Relaxed point defects in LiBN (Immm)

Each is one defect in a periodic cell, named by the atoms that it adds and removes. Nearby atoms may have rearranged, and its site needn't be the most stable one. Unless it was free, the lattice is the bulk crystal's, which may come from another functional.

One B vacancy (B29Li30N30), relaxed in r2SCAN+rVV10:
89
Lattice="-5.8498 -6.2741 -5.5752 -5.8498 6.2741 -5.5752 5.8498 6.2741 -5.5752" pbc="T T T"
N -5.85 4.774 -14.791
Li -3.971 7.447 -14.675
Li -3.951 4.972 -14.389
Li -5.85 6.237 -13.709
Li -5.85 3.607 -13.264
N -3.944 6.265 -12.803
N -7.86 3.75 -12.744
N -3.84 3.75 -12.744
B -7.835 2.503 -11.993
B -3.864 2.503 -11.993
B -3.91 5.02 -12.015
B -3.95 7.513 -12.049
B 0 2.487 -10.531
B -7.789 -0.002 -10.287
B -3.91 -0.002 -10.287
N 0 1.044 -10.278
B -7.761 2.514 -10.253
B -3.938 2.514 -10.253
B 0 4.927 -10.329
B -3.953 5.027 -10.259
B -3.925 7.525 -10.293
B 0 7.425 -10.231
B 0 9.942 -9.988
N 0 3.627 -9.599
N -7.831 -1.254 -9.543
N -3.869 -1.254 -9.543
N -7.764 1.254 -9.511
N -3.935 1.254 -9.511
N -7.723 3.773 -9.487
N -3.976 3.773 -9.487
N 0 6.137 -9.526
N -3.953 6.28 -9.504
N 0 8.586 -9.409
Li -1.879 1.173 -9.099
Li -5.85 -1.152 -8.909
Li -1.969 3.748 -8.864
Li 1.969 3.748 -8.864
Li -1.899 -1.302 -8.813
Li -5.85 1.33 -8.776
Li -1.97 6.265 -8.835
Li 1.97 6.265 -8.835
Li -1.939 8.775 -8.795
Li 1.939 8.775 -8.795
Li -5.85 3.821 -8.682
Li -7.8 -2.483 -7.959
Li -3.899 -2.483 -7.959
Li 0 4.944 -7.959
Li -7.838 0.005 -7.917
Li -3.861 0.005 -7.917
Li -7.842 2.499 -7.863
Li -3.857 2.499 -7.863
Li 0 2.544 -7.895
Li -3.915 7.572 -7.919
Li -3.912 5.065 -7.78
Li 0 7.391 -7.846
N -5.85 -2.362 -7.374
N -1.906 -0.009 -7.228
N -5.85 0.118 -7.204
N -1.89 2.493 -7.241
N 1.891 2.493 -7.241
N -1.928 5.011 -7.223
N 1.928 5.011 -7.223
N -1.98 7.52 -7.188
N 1.98 7.52 -7.188
N -5.85 2.666 -7.009
N -5.85 5.244 -6.735
B -5.85 -3.592 -6.624
B -5.85 -1.181 -6.513
B -1.9 1.239 -6.473
B -1.922 3.752 -6.473
B 1.922 3.752 -6.473
B -1.94 -1.254 -6.44
B -5.85 1.325 -6.38
B -1.944 6.265 -6.448
B 1.944 6.265 -6.448
B -5.85 3.905 -6.191
B -1.897 -1.247 -4.683
B -1.924 1.251 -4.718
B -1.969 3.762 -4.733
B 1.97 3.762 -4.733
N -1.971 2.512 -3.971
N 1.971 2.512 -3.971
N -1.896 0.005 -3.928
Li 0 2.56 -3.333
Li 0 0.047 -3.092
Li -1.934 1.298 -2.344
Li -1.938 -1.209 -2.205
N 0 1.377 -1.662
B 0 0.374 -0.545
